Relaxed point defects in Mg5Te4Se (I-4)

Each is one defect in a periodic cell, named by the atoms that it adds and removes. Nearby atoms may have rearranged, and its site needn't be the most stable one. Unless it was free, the lattice is the bulk crystal's, which may come from another functional.

One Se vacancy (Mg25Se4Te20, charge -2), relaxed in r2SCAN+rVV10:
49
Lattice="0 10.0163 0 -10.0163 0 0 -5.0081 5.0081 15.8259" pbc="T T T"
Te -7.953 4.062 0.021
Te -2.054 5.956 0.025
Mg -8.879 1.514 0.967
Mg -1.214 8.491 1.065
Mg -5.014 10.025 1.585
Mg -3.111 3.993 1.679
Mg -6.926 6.038 1.674
Te -10.905 2.843 2.962
Te -9.153 7.17 2.973
Te -7.072 1.021 3.187
Se -5.022 5.006 3.175
Te -3.017 8.997 3.251
Mg -10.017 4.998 4.518
Mg -5.977 3.089 4.628
Mg -4.069 6.893 4.661
Mg -8.158 9.041 4.768
Mg -1.865 10.995 4.78
Te -3.974 2.061 6.308
Te -8.027 4.013 6.297
Te -12.003 5.99 6.3
Te -6.058 7.961 6.313
Se -10.016 10.014 6.335
Mg -10.976 8.118 7.821
Mg -9.042 11.899 7.821
Mg -5.005 10.015 7.88
Mg -3.082 4.073 8.016
Mg -6.922 5.933 8.006
Se -5 5.013 9.484
Te -8.976 7.083 9.487
Te -13.005 9.039 9.534
Te -7.01 11.001 9.543
Te -11.021 12.963 9.49
Mg -4.097 6.925 11.043
Mg -5.893 13.115 11.04
Mg -9.964 5.004 11.057
Mg -8.027 9.002 11.301
Mg -11.969 11.03 11.288
Te -7.953 4.004 12.636
Te -11.999 6.036 12.579
Se -10 10.023 12.64
Te -13.969 12.232 12.836
Te -6.025 7.808 12.858
Mg -11.001 8.131 14.136
Mg -9.012 11.917 14.14
Mg -4.995 10.032 14.252
Mg -6.795 5.525 14.849
Mg -13.159 14.543 14.752
Te -9.063 7.058 15.796
Te -10.959 12.985 15.795

One Te vacancy (Mg25Se5Te19, charge +2), relaxed in r2SCAN+rVV10:
49
Lattice="0 10.0163 0 -10.0163 0 0 -5.0081 5.0081 15.8259" pbc="T T T"
Te -4.044 2.051 0.028
Te -2.052 5.981 0.007
Mg -0.996 8.075 1.459
Mg -5.004 9.966 1.56
Mg -3.12 4.057 1.698
Mg -9.318 1.446 1.864
Mg -6.682 6.43 2.138
Te -7.004 1.005 3.174
Te -1.038 3.011 3.197
Se -4.95 5.004 3.235
Te -9.076 7.073 3.194
Te -2.965 9.005 3.164
Mg -5.957 3.114 4.704
Mg -3.973 6.914 4.728
Mg -9.987 5.003 4.83
Mg -8.113 9.083 4.917
Mg -1.932 10.963 4.895
Te -4.002 2.044 6.33
Te -6.012 7.958 6.308
Se -10.022 10.032 6.331
Te -7.96 3.992 6.362
Te -12.016 6.005 6.386
Mg -10.944 8.124 7.81
Mg -9.068 11.917 7.813
Mg -5.007 10.011 7.885
Mg -3.11 4.052 8.021
Mg -6.914 5.962 8.021
Se -5.002 5.029 9.472
Te -9.021 7.027 9.498
Te -12.986 9.008 9.471
Te -7.011 11.063 9.481
Te -11.031 12.97 9.468
Mg -4.056 6.927 10.898
Mg -5.943 13.173 10.935
Mg -10.033 4.961 11.048
Mg -8.073 9.084 11.053
Mg -11.901 10.937 11.103
Te -6.049 7.9 12.624
Se -9.954 10.057 12.583
Te -13.947 12.108 12.61
Te -12.108 6.002 12.662
Te -7.974 14.012 12.67
Mg -10.484 7.886 13.701
Mg -5.457 10.244 13.792
Mg -9.057 11.923 14.123
Mg -6.963 5.937 14.374
Mg -13.131 14.081 14.378
Te -11.046 12.927 15.794
Se -5.051 14.982 15.812

One Te vacancy (Mg25Se5Te19, charge -2), relaxed in r2SCAN+rVV10:
49
Lattice="0 10.0163 0 -10.0163 0 0 -5.0081 5.0081 15.8259" pbc="T T T"
Te -5.998 8.054 0.002
Mg -9.235 2.315 0.972
Mg -6.731 5.516 1.099
Mg -0.913 8.042 1.45
Mg -5.016 10.09 1.582
Mg -3.127 4.059 1.673
Te -7.194 1.162 2.963
Te -8.843 6.907 2.951
Te -1.019 2.973 3.174
Se -5.034 5.001 3.156
Te -2.954 8.995 3.165
Mg -5.992 3.087 4.574
Mg -4.097 6.897 4.603
Mg -8.116 9.071 4.606
Mg -9.985 5.041 4.66
Mg -1.883 10.968 4.826
Te -4.02 2.025 6.302
Te -7.981 4.005 6.346
Te -2.033 6.023 6.303
Te -6.079 7.982 6.281
Se -9.962 10.003 6.281
Mg -10.941 8.118 7.78
Mg -9.09 11.933 7.826
Mg -5.033 9.997 7.898
Mg -3.099 4.054 8.002
Mg -6.894 5.938 8.055
Te -9.019 7.04 9.502
Te -12.975 9.007 9.473
Te -7.047 11.042 9.509
Se -4.978 4.96 9.55
Te -11.045 13.029 9.558
Mg -4.021 6.901 11.035
Mg -5.878 13.034 11.118
Mg -10.074 5.1 11.236
Mg -8.126 9.079 11.212
Mg -11.958 10.969 11.25
Te -6.017 7.986 12.607
Se -10.029 10.018 12.651
Te -7.969 14.005 12.681
Te -12.052 6.223 12.866
Te -14.033 11.843 12.874
Mg -9.103 11.895 14.175
Mg -6.857 5.973 14.35
Mg -13.118 14.073 14.336
Mg -11.147 8.625 14.693
Mg -4.788 9.456 14.802
Te -8.974 7.042 15.792
Te -7.046 10.994 15.808
Se -5.012 14.972 15.823

One Mg vacancy (Mg24Se5Te20, charge -2), relaxed in r2SCAN+rVV10:
49
Lattice="0 10.0163 0 -10.0163 0 0 -5.0081 5.0081 15.8259" pbc="T T T"
Te -3.989 2.05 0.013
Te -7.965 3.993 0.026
Te -2.047 6.02 0.028
Te -6.022 7.96 0.015
Se -10.013 10.013 0.007
Mg -9.148 1.924 1.564
Mg -0.854 8.084 1.564
Mg -5.002 10.013 1.623
Mg -3.026 4.023 1.803
Mg -6.982 5.987 1.805
Te -7.042 1.017 3.179
Te -10.944 3.072 3.244
Se -5.003 5.005 3.18
Te -9.076 6.938 3.249
Te -2.959 8.992 3.176
Mg -6.016 3.148 4.722
Mg -3.991 6.864 4.719
Mg -8.155 8.999 4.772
Mg -1.85 11.029 4.77
Te -8.074 4.076 6.246
Te -11.951 5.94 6.247
Te -3.98 2.038 6.315
Te -6.024 7.974 6.314
Se -10.012 10.015 6.311
Mg -10.996 8.037 7.686
Mg -9.029 11.995 7.684
Mg -3.078 4.144 7.931
Mg -6.93 5.869 7.93
Mg -5.005 10.015 7.871
Se -5.005 5.006 9.488
Te -9.002 7.053 9.462
Te -12.967 9 9.48
Te -7.06 11.032 9.478
Te -11.022 12.976 9.462
Mg -4.066 6.915 10.945
Mg -5.946 13.114 10.946
Mg -10.015 5.008 11.029
Mg -8.117 9.062 11.15
Mg -11.909 10.969 11.15
Te -12.055 6.019 12.66
Te -6.018 7.976 12.662
Se -10.014 10.015 12.658
Te -14.01 12.052 12.661
Te -7.976 14.009 12.658
Mg -10.963 8.117 14.166
Mg -9.064 11.912 14.167
Mg -5.006 10.015 14.292
Mg -6.912 5.945 14.375
Mg -13.114 14.081 14.375

One Mg vacancy (Mg24Se5Te20, charge -1, atomic moments summing to 0.5 μB), relaxed in r2SCAN+rVV10:
49
Lattice="0 10.0163 0 -10.0163 0 0 -5.0081 5.0081 15.8259" pbc="T T T"
Te -3.988 2.039 0.018
Te -7.961 3.992 0.023
Te -2.045 6.025 0.019
Te -6.02 7.975 0.015
Se -10.012 10.016 0.05
Mg -9.131 1.952 1.559
Mg -0.872 8.061 1.559
Mg -5.004 10.015 1.626
Mg -3.064 4.044 1.743
Mg -6.945 5.976 1.747
Te -10.983 3.136 3.249
Se -5.004 5.008 3.166
Te -9.046 6.874 3.25
Te -2.93 9.03 3.194
Te -7.076 10.998 3.196
Mg -6.059 3.161 4.662
Mg -3.953 6.854 4.663
Mg -8.133 8.956 4.818
Mg -1.877 11.069 4.822
Te -4.045 2.07 6.302
Te -8.11 4.124 6.255
Te -11.921 5.888 6.264
Te -5.966 7.942 6.307
Se -10.012 10.015 6.298
Mg -10.94 8.038 7.712
Mg -9.078 11.995 7.706
Mg -5.003 10.014 7.868
Mg -3.099 4.098 7.974
Mg -6.91 5.901 7.968
Te -12.963 8.981 9.446
Te -7.063 11.045 9.443
Se -5.004 5.005 9.492
Te -8.985 7.053 9.475
Te -11.035 12.973 9.475
Mg -10.014 5.007 11.047
Mg -4.067 6.918 10.954
Mg -5.946 13.108 10.952
Mg -8.108 9.084 11.153
Mg -11.914 10.944 11.153
Te -12.059 6.018 12.661
Te -6.02 7.977 12.661
Se -10.012 10.014 12.658
Te -14.004 12.052 12.656
Te -7.969 14.01 12.659
Mg -10.955 8.11 14.156
Mg -9.07 11.918 14.155
Mg -5.002 10.015 14.275
Mg -6.901 5.938 14.377
Mg -13.124 14.089 14.377

One interstitial Se atom (Mg25Se6Te20, charge -2), relaxed in r2SCAN+rVV10:
51
Lattice="0 10.0163 0 -10.0163 0 0 -5.0081 5.0081 15.8259" pbc="T T T"
Se -0.007 9.99 0.011
Mg -9.077 1.895 1.491
Mg -0.951 8.067 1.494
Mg -3.124 4.021 1.611
Mg -6.906 5.937 1.611
Mg -5.017 9.99 1.652
Se -5.013 4.983 2.928
Te -1.075 2.9 3.108
Te -8.954 7.057 3.112
Te -7.029 1.112 3.159
Te -3.007 8.849 3.16
Mg -10.028 4.978 4.669
Mg -5.862 3.185 4.833
Mg -4.176 6.783 4.834
Mg -8.151 9.178 4.805
Mg -1.874 10.793 4.802
Te -8.269 3.804 6.333
Se -5.028 4.988 6.333
Te -11.785 6.173 6.324
Se -10.021 9.99 6.35
Te -3.836 11.745 6.349
Te -6.179 8.266 6.362
Mg -3.23 4.144 7.835
Mg -6.806 5.854 7.842
Mg -10.827 8.118 7.891
Mg -9.237 11.875 7.889
Mg -5.015 10.016 8.04
Te -8.877 6.997 9.528
Te -11.179 13.013 9.528
Te -12.945 8.943 9.584
Te -7.106 11.072 9.586
Se -5.014 5 9.745
Mg -10.024 4.994 11.04
Mg -4.056 6.887 11.071
Mg -5.974 13.129 11.067
Mg -8.104 9.053 11.198
Mg -11.942 10.958 11.2
Te -12.019 6.005 12.712
Te -6.035 7.969 12.713
Se -10.024 10.002 12.68
Te -14.019 12.033 12.712
Te -8.028 13.997 12.71
Mg -10.946 8.095 14.158
Mg -9.092 11.902 14.159
Mg -5.013 9.998 14.255
Mg -6.914 5.915 14.357
Mg -13.125 14.078 14.357
Te -9.013 6.974 15.803
Te -13.003 8.972 15.797
Te -7.045 11.009 15.801
Te -11.033 13.004 15.803

One interstitial Te atom (Mg25Se5Te21, charge -2), loosely relaxed in r2SCAN+rVV10:
51
Lattice="0 10.0163 0 -10.0163 0 0 -5.0081 5.0081 15.8259" pbc="T T T"
Se -9.991 0.058 0.022
Mg -9.026 1.929 1.52
Mg -0.858 8.121 1.453
Mg -3.097 4.046 1.579
Mg -5.071 10.009 1.562
Mg -6.907 5.954 1.712
Te -2.953 9.001 2.974
Te -1.026 3.048 3.072
Se -4.969 4.921 3.065
Te -8.962 7.08 3.196
Te -7.058 11.011 3.224
Mg -3.707 6.738 4.432
Mg -6.017 3.166 4.675
Mg -2.237 11.102 4.654
Mg -9.921 4.965 4.761
Mg -8.109 9.071 5.082
Te -5.606 7.767 5.957
Se -10.389 10.229 5.985
Te -4.151 2.079 6.373
Te -7.97 4.011 6.425
Te -11.873 6.011 6.359
Mg -10.756 8.227 7.783
Mg -8.981 11.723 7.795
Te -8.023 9.043 7.913
Mg -5.294 9.973 7.907
Mg -3.118 4.112 8.009
Mg -7.045 6.244 7.996
Se -4.997 5.221 9.433
Te -2.989 9.044 9.355
Te -11.054 12.862 9.427
Te -9.255 6.623 9.87
Te -6.835 11.518 9.862
Mg -8.119 9.099 10.848
Mg -3.997 7.028 10.916
Mg -11.962 10.902 11.112
Mg -5.78 13.538 11.189
Mg -10.142 4.62 11.337
Te -6.047 8.023 12.562
Se -9.986 9.999 12.555
Te -12.148 5.991 12.731
Te -13.911 12.109 12.724
Te -7.935 14.026 12.906
Mg -10.943 8.123 14.037
Mg -9.022 11.816 14.12
Mg -4.982 10.008 14.163
Mg -6.876 6.072 14.373
Mg -13.096 14.082 14.448
Te -9.053 7.049 15.782
Te -12.955 9.01 15.796
Te -6.979 11.013 15.809
Te -10.984 12.93 15.813

One interstitial Te atom (Mg25Se5Te21, charge -1, atomic moments summing to 0.6 μB), loosely relaxed in r2SCAN+rVV10:
51
Lattice="0 10.0163 0 -10.0163 0 0 -5.0081 5.0081 15.8259" pbc="T T T"
Se -9.952 0.03 0.004
Te -4.072 2.036 0.029
Te -8.02 3.989 0.02
Mg -0.846 8.097 1.446
Mg -8.997 1.869 1.529
Mg -3.076 4.048 1.579
Mg -5.054 9.946 1.56
Mg -6.937 5.977 1.682
Se -5.01 4.881 3.014
Te -2.939 8.967 3.031
Te -0.978 3.014 3.076
Te -8.945 7.13 3.236
Te -7.049 10.921 3.24
Mg -3.779 6.678 4.357
Mg -6 3.081 4.597
Mg -9.895 4.978 4.718
Mg -1.991 11.001 4.663
Mg -8.023 9.112 5.217
Te -5.746 7.559 5.975
Te -3.999 2.07 6.206
Se -10.286 10.019 6.213
Te -11.957 5.947 6.279
Te -7.968 3.909 6.373
Mg -4.666 9.716 7.446
Mg -10.917 8.065 7.773
Mg -9.189 11.847 7.825
Mg -3.257 4.122 7.931
Mg -6.961 6.006 7.966
Te -7.25 9.812 8.11
Te -11.285 2.974 9.397
Te -12.94 8.989 9.449
Se -5.051 5.119 9.478
Te -9.114 6.843 9.541
Te -7.789 11.814 10.418
Mg -4.05 6.967 10.951
Mg -8.173 9.098 10.991
Mg -10.025 4.782 11.104
Mg -11.92 10.95 11.149
Mg -5.856 13.459 11.233
Te -12.082 5.979 12.63
Te -6.048 8.058 12.568
Se -10.111 9.906 12.674
Te -13.969 12.072 12.671
Te -7.976 4.253 12.95
Mg -9.024 11.882 13.979
Mg -11.04 8.056 14.15
Mg -5.007 10.028 14.201
Mg -13.078 14.08 14.356
Mg -6.838 6.189 14.489
Te -7.035 11.048 15.775
Te -10.993 12.919 15.759

One interstitial Mg atom (Mg26Se5Te20, charge +1, atomic moments summing to 0.3 μB), loosely relaxed in r2SCAN+rVV10:
51
Lattice="0 10.0163 0 -10.0163 0 0 -5.0081 5.0081 15.8259" pbc="T T T"
Se -0.032 0.047 0.019
Te -2.089 6.042 0.048
Te -5.972 7.965 0.03
Te -7.953 3.973 0.063
Mg -9.085 1.904 1.534
Mg -0.94 8.128 1.496
Mg -4.982 10.044 1.571
Mg -3.124 4.07 1.728
Mg -6.895 5.957 1.719
Te -2.977 8.995 3.149
Te -7.034 1.006 3.155
Te -1.028 2.961 3.167
Se -5.021 5.003 3.194
Te -8.992 7.065 3.15
Mg -5.971 3.094 4.642
Mg -4.075 6.922 4.641
Mg -10.005 5.008 4.712
Mg -8.079 9.075 4.846
Mg -1.927 10.932 4.821
Te -3.994 2.045 6.293
Te -7.996 3.975 6.331
Te -2.048 5.983 6.288
Se -10.046 9.964 6.28
Te -5.986 8.022 6.355
Mg -10.827 7.981 7.716
Mg -9.276 11.941 7.708
Mg -4.975 10.097 7.924
Mg -3.135 4.057 7.985
Mg -6.891 5.946 7.96
Te -11.084 3.01 9.494
Se -5.035 4.973 9.458
Te -8.962 6.977 9.496
Te -12.865 8.833 9.483
Te -7.284 11.008 9.451
Mg -4.955 10.15 10.944
Mg -5.931 13.089 10.897
Mg -3.973 6.734 10.952
Mg -10.017 4.988 11.104
Mg -11.898 10.991 11.136
Mg -8.307 9.047 11.163
Te -7.912 4.004 12.639
Te -5.972 8.092 12.564
Te -12.046 5.973 12.74
Se -10.075 10.043 12.698
Te -13.997 12.074 12.796
Mg -9.062 11.951 14.131
Mg -10.975 8.116 14.164
Mg -6.913 5.948 14.346
Mg -5.003 10.044 14.452
Mg -13.084 14.128 14.524
Te -8.969 7.084 15.792

Se in place of one Mg atom (Mg24Se6Te20, charge -2), loosely relaxed in r2SCAN+rVV10:
50
Lattice="0 10.0163 0 -10.0163 0 0 -5.0081 5.0081 15.8259" pbc="T T T"
Te -4.039 2.173 0.029
Te -5.966 8.029 0.042
Te -2.018 6.063 0.144
Mg -8.525 1.768 1.191
Mg -0.85 8.208 1.631
Mg -4.847 10.05 1.637
Mg -7.001 6.1 1.817
Mg -2.968 4.144 2.038
Te -0.906 2.146 2.276
Te -6.87 1.034 3.23
Se -5.095 5.08 3.21
Te -9.084 7.01 3.286
Te -2.951 9.016 3.327
Se -1.442 3.93 4.181
Mg -4.125 6.933 4.741
Mg -6.036 3.239 4.779
Mg -8.192 9.105 4.762
Mg -1.885 11.359 4.822
Te -8.128 4.135 6.264
Se -10.047 10.153 6.281
Te -4.088 2.062 6.428
Te -2.109 6.021 6.378
Te -6.12 8.036 6.365
Mg -10.945 8.143 7.668
Mg -9.024 12.049 7.723
Mg -5.051 10.013 7.95
Mg -3.148 4.123 8.04
Mg -6.951 5.9 7.957
Te -9.015 7.095 9.477
Te -12.954 9 9.474
Te -7.084 11.084 9.532
Te -11.023 13.015 9.494
Se -5.056 5.048 9.552
Mg -4.066 6.949 10.979
Mg -5.98 13.159 11.018
Mg -9.981 5.032 11.061
Mg -11.886 10.962 11.133
Mg -8.093 9.087 11.168
Te -12.037 6.046 12.648
Se -9.966 10.082 12.644
Te -3.999 11.99 12.615
Te -7.972 4.052 12.749
Te -6.014 8.007 12.701
Mg -10.912 8.166 14.092
Mg -9.016 11.921 14.231
Mg -13.013 13.981 14.245
Mg -5.039 10.037 14.349
Mg -6.894 6.027 14.483
Se -14.889 14.923 15.688
Te -12.861 9.143 15.775

Se in place of one Mg atom (Mg24Se6Te20, charge -1, atomic moments summing to 0.6 μB), relaxed in r2SCAN+rVV10:
50
Lattice="0 10.0163 0 -10.0163 0 0 -5.0081 5.0081 15.8259" pbc="T T T"
Te -5.996 8.028 0.044
Te -3.981 2.165 0.06
Te -2.018 6.058 0.101
Mg -8.544 1.724 1.186
Mg -0.826 8.152 1.579
Mg -4.878 10.05 1.618
Mg -7.03 6.087 1.8
Mg -3.017 4.19 1.962
Te -0.859 2.388 2.501
Se -5.104 5.094 3.194
Te -6.898 11.025 3.237
Te -9.127 6.944 3.296
Te -2.896 9.062 3.259
Se -1.656 4.047 4.391
Mg -4.125 6.981 4.665
Mg -6.065 3.243 4.75
Mg -8.179 9.036 4.761
Mg -1.872 11.228 4.895
Te -8.154 4.138 6.235
Te -6.085 8.015 6.346
Se -9.994 10.128 6.296
Te -4.098 2.06 6.384
Te -2.136 6.063 6.387
Mg -10.853 8.159 7.726
Mg -8.993 12.054 7.732
Mg -6.933 5.877 7.939
Mg -5.039 10.005 7.936
Mg -3.142 4.07 8.054
Te -12.933 8.987 9.439
Se -5.036 5.036 9.532
Te -8.971 7.074 9.485
Te -7.056 11.083 9.516
Te -11.009 13.007 9.48
Mg -4.05 6.943 10.965
Mg -5.964 13.156 11.012
Mg -9.991 5.03 11.065
Mg -11.885 10.957 11.133
Mg -8.086 9.101 11.167
Se -9.97 10.075 12.647
Te -14.003 12.003 12.621
Te -7.975 4.037 12.729
Te -12.029 6.059 12.663
Te -6.002 8.001 12.673
Mg -10.89 8.168 14.118
Mg -9.043 11.934 14.215
Mg -5.025 10.025 14.312
Mg -13.044 14.014 14.258
Mg -6.903 6.015 14.417
Se -14.931 14.963 15.728
Te -12.886 9.106 15.796

Se in place of one Mg atom (Mg24Se6Te20, charge -3, atomic moments summing to 0.6 μB), loosely relaxed in r2SCAN+rVV10:
50
Lattice="0 10.0163 0 -10.0163 0 0 -5.0081 5.0081 15.8259" pbc="T T T"
Te -4.221 2.213 0
Te -5.885 7.969 0.058
Te -1.984 6.102 0.21
Mg -8.58 1.643 1.093
Mg -0.821 8.432 1.603
Mg -4.89 10.077 1.651
Te -1.102 1.808 1.85
Mg -7.028 6.096 1.843
Mg -2.945 4.061 2.038
Te -6.937 1.064 3.232
Se -5.102 5.078 3.216
Te -9.128 7.075 3.266
Te -3.028 8.98 3.359
Se -1.479 3.828 4.133
Mg -1.906 11.37 4.683
Mg -6.021 3.237 4.784
Mg -4.11 6.882 4.786
Mg -8.197 9.113 4.786
Te -8.118 4.151 6.266
Se -10.079 10.178 6.268
Te -2.078 6.072 6.443
Te -6.111 8.058 6.387
Te -4.075 2.069 6.452
Mg -10.982 8.202 7.706
Mg -9.044 12.064 7.707
Mg -3.137 4.153 8.049
Mg -6.954 5.921 7.96
Mg -5.076 10.056 7.983
Te -10.996 3.04 9.513
Te -8.997 7.14 9.48
Te -12.992 9.013 9.51
Se -5.073 5.054 9.566
Te -7.118 11.11 9.572
Mg -4.113 6.952 11.018
Mg -9.882 5.056 11.082
Mg -11.851 10.967 11.103
Mg -5.997 13.191 11.075
Mg -8.071 9.08 11.228
Te -11.997 6.061 12.57
Te -3.981 11.925 12.555
Se -9.964 10.112 12.657
Te -6.035 7.977 12.797
Te -7.916 4.134 12.854
Mg -11.03 8.224 14.068
Mg -12.775 13.863 14.084
Mg -8.924 11.924 14.247
Mg -5.066 10.066 14.377
Mg -6.789 6.105 14.854
Se -14.638 14.733 15.462
Te -12.937 9.135 15.818

Mg in place of one Se atom (Mg26Se4Te20, charge +4), relaxed in r2SCAN+rVV10:
50
Lattice="0 10.0163 0 -10.0163 0 0 -5.0081 5.0081 15.8259" pbc="T T T"
Mg -5.197 9.944 1.532
Mg -2.068 1.058 1.635
Mg -3.204 4.197 1.585
Mg -6.857 5.959 1.612
Mg -1.163 7.388 2.025
Mg -8.653 2.617 2.083
Se -5.028 4.983 3.122
Te -1.105 3.02 3.22
Te -8.847 6.988 3.228
Te -2.997 9.069 3.201
Te -6.983 10.952 3.285
Mg -5.827 3.072 4.698
Mg -4.176 6.761 4.749
Mg -9.856 5.135 5.023
Mg -8.084 9.029 4.976
Mg -1.845 10.941 5.114
Te -7.867 3.91 6.337
Te -2.034 6.055 6.283
Te -5.98 7.966 6.343
Te -3.95 2.037 6.361
Se -9.956 9.955 6.377
Mg -9.021 11.876 7.818
Mg -10.901 8.068 7.864
Mg -4.929 9.981 7.93
Mg -3.052 4.083 7.999
Mg -6.851 5.917 8.013
Se -4.941 5.003 9.448
Te -6.976 11.023 9.422
Te -11.024 12.912 9.405
Te -8.907 7.031 9.472
Te -12.927 8.956 9.476
Mg -5.852 13.091 10.822
Mg -9.964 4.923 10.862
Mg -4.017 6.882 10.881
Mg -8.032 9.124 11.06
Mg -11.86 10.896 11.094
Te -11.927 6.053 12.531
Te -7.96 13.839 12.489
Te -5.913 8.047 12.574
Se -9.943 9.989 12.601
Te -3.994 11.951 12.552
Mg -7.584 6.226 13.526
Mg -12.644 13.846 13.829
Mg -11.051 8.192 13.96
Mg -9.077 11.889 14.046
Mg -4.981 10.024 14.221
Te -7.055 11.019 15.738
Te -9.021 6.999 15.807
Te -12.931 9.029 15.763
Te -10.989 12.938 15.765

Mg in place of one Se atom (Mg26Se4Te20, charge -2), relaxed in r2SCAN+rVV10:
50
Lattice="0 10.0163 0 -10.0163 0 0 -5.0081 5.0081 15.8259" pbc="T T T"
Te -4.403 1.949 0.021
Te -2.119 5.61 0.037
Te -5.799 7.775 0.076
Mg -9.302 1.553 0.726
Mg -1.002 7.838 1.429
Mg -6.941 5.864 1.705
Mg -5.058 9.86 1.726
Mg -3.267 3.784 1.761
Te -0.985 2.793 3.045
Te -7.232 10.977 3.078
Te -9.019 6.919 3.245
Se -5.07 4.905 3.254
Te -2.958 8.888 3.255
Mg -6.053 2.937 4.617
Mg -10.083 4.832 4.686
Mg -4.101 6.833 4.677
Mg -8.151 9.043 4.811
Mg -1.886 10.916 4.825
Te -3.989 2.026 6.312
Te -7.998 3.962 6.335
Te -2.036 5.974 6.347
Te -6.026 7.999 6.333
Se -10.018 9.992 6.364
Mg -10.981 8.094 7.819
Mg -9.09 11.918 7.817
Mg -5.009 10.037 7.935
Mg -3.107 4.048 8.035
Mg -6.903 5.946 7.967
Te -8.947 7.097 9.44
Te -10.982 3.038 9.516
Se -5.003 5.051 9.478
Te -12.955 9.098 9.524
Te -7.019 11.164 9.498
Mg -4.055 6.963 10.97
Mg -9.799 5.037 11.112
Mg -8.127 9.182 11.107
Mg -5.9 13.206 11.077
Mg -11.971 11.118 11.262
Te -11.9 6.142 12.473
Te -5.998 8.205 12.506
Se -9.984 10.156 12.611
Te -13.917 12.388 12.817
Te -7.787 4.178 12.854
Mg -11.055 8.28 14.05
Mg -4.955 10.205 14.187
Mg -8.849 11.948 14.166
Mg -6.78 6.777 14.874
Mg -12.47 4.822 14.965
Mg -5.306 14.295 15.019
Te -13.051 9.051 15.781

Mg in place of one Se atom (Mg26Se4Te20, charge -4), relaxed in r2SCAN+rVV10:
50
Lattice="0 10.0163 0 -10.0163 0 0 -5.0081 5.0081 15.8259" pbc="T T T"
Te -4.172 2.155 0.026
Te -5.747 7.91 0.001
Te -8.04 3.968 0.125
Te -1.933 6.102 0.053
Mg -0.558 8.951 0.925
Mg -3.084 4.155 1.614
Mg -4.954 10.04 1.614
Mg -9.328 1.538 1.722
Mg -6.901 6.007 1.661
Te -9.023 7.131 3.1
Se -4.985 5.059 3.2
Te -2.893 8.991 3.161
Te -6.943 1.065 3.315
Te -1.081 3.161 3.323
Mg -4.052 7.005 4.613
Mg -5.874 3.163 4.683
Mg -9.94 5.188 4.764
Mg -8.107 9.058 4.799
Mg -1.912 10.979 4.765
Se -10.021 10.034 6.298
Te -3.963 2.039 6.389
Te -7.943 4.033 6.363
Te -2.063 6.05 6.365
Te -6.027 7.965 6.361
Mg -9.048 11.925 7.748
Mg -10.951 8.135 7.768
Mg -5.002 9.997 7.925
Mg -3.113 4.087 8.03
Mg -6.883 5.956 8.061
Te -8.998 7.086 9.439
Te -7.051 11.046 9.449
Te -11.041 12.942 9.417
Se -4.999 4.991 9.542
Te -12.994 8.908 9.478
Mg -10.102 5.048 10.991
Mg -4.106 6.881 11.12
Mg -11.895 10.884 11.118
Mg -5.916 13.083 11.058
Mg -8.071 9.09 11.192
Te -8.129 13.89 12.464
Se -10.055 9.936 12.627
Te -13.989 11.819 12.569
Te -12.076 5.893 12.685
Te -6.167 7.831 12.708
Mg -8.928 11.772 14.114
Mg -11.135 8.086 14.159
Mg -5.079 9.868 14.295
Mg -7.216 5.361 14.779
Mg -14.53 5.957 14.851
Mg -13.384 13.459 14.871

Mg in place of one Se atom (Mg26Se4Te20, charge +1, atomic moments summing to 0.3 μB), relaxed in r2SCAN+rVV10:
50
Lattice="0 10.0163 0 -10.0163 0 0 -5.0081 5.0081 15.8259" pbc="T T T"
Te -4.057 2.067 0.039
Te -7.978 3.878 0.015
Mg -8.876 1.355 0.936
Mg -0.831 8.237 1.215
Mg -1.968 0.973 1.494
Mg -5.127 9.927 1.632
Mg -3.064 4.187 1.711
Mg -6.916 5.882 1.656
Te -9.016 7.103 3.031
Te -7.129 1.005 3.135
Te -10.904 2.93 3.063
Se -5.004 5.01 3.165
Te -2.917 9.006 3.194
Mg -5.97 3.083 4.603
Mg -9.971 5.1 4.705
Mg -4.107 6.865 4.699
Mg -8.124 9.051 4.825
Mg -1.851 11.021 4.944
Te -4.007 2.052 6.298
Te -7.984 3.995 6.285
Te -2.013 6.032 6.297
Te -6.031 7.984 6.314
Se -9.983 10.006 6.35
Mg -10.952 8.12 7.837
Mg -9.023 11.911 7.823
Mg -4.983 10.011 7.912
Mg -3.073 4.063 7.994
Mg -6.891 5.926 7.995
Se -4.977 4.997 9.467
Te -8.966 7.039 9.468
Te -12.973 9.019 9.53
Te -7.001 11.017 9.523
Te -11.002 12.979 9.467
Mg -9.96 4.996 11.042
Mg -4.034 6.884 10.963
Mg -5.86 13.101 10.974
Mg -8.053 9.024 11.18
Mg -11.903 11.002 11.199
Te -11.993 6.001 12.629
Se -9.97 10.005 12.622
Te -7.923 13.976 12.638
Te -5.979 7.901 12.708
Te -13.95 12.127 12.753
Mg -11.032 8.165 14.038
Mg -9.002 11.878 14.091
Mg -4.929 9.986 14.218
Mg -6.872 5.839 14.345
Mg -12.995 14.17 14.473
Te -6.971 11.046 15.788
Te -10.926 12.878 15.822
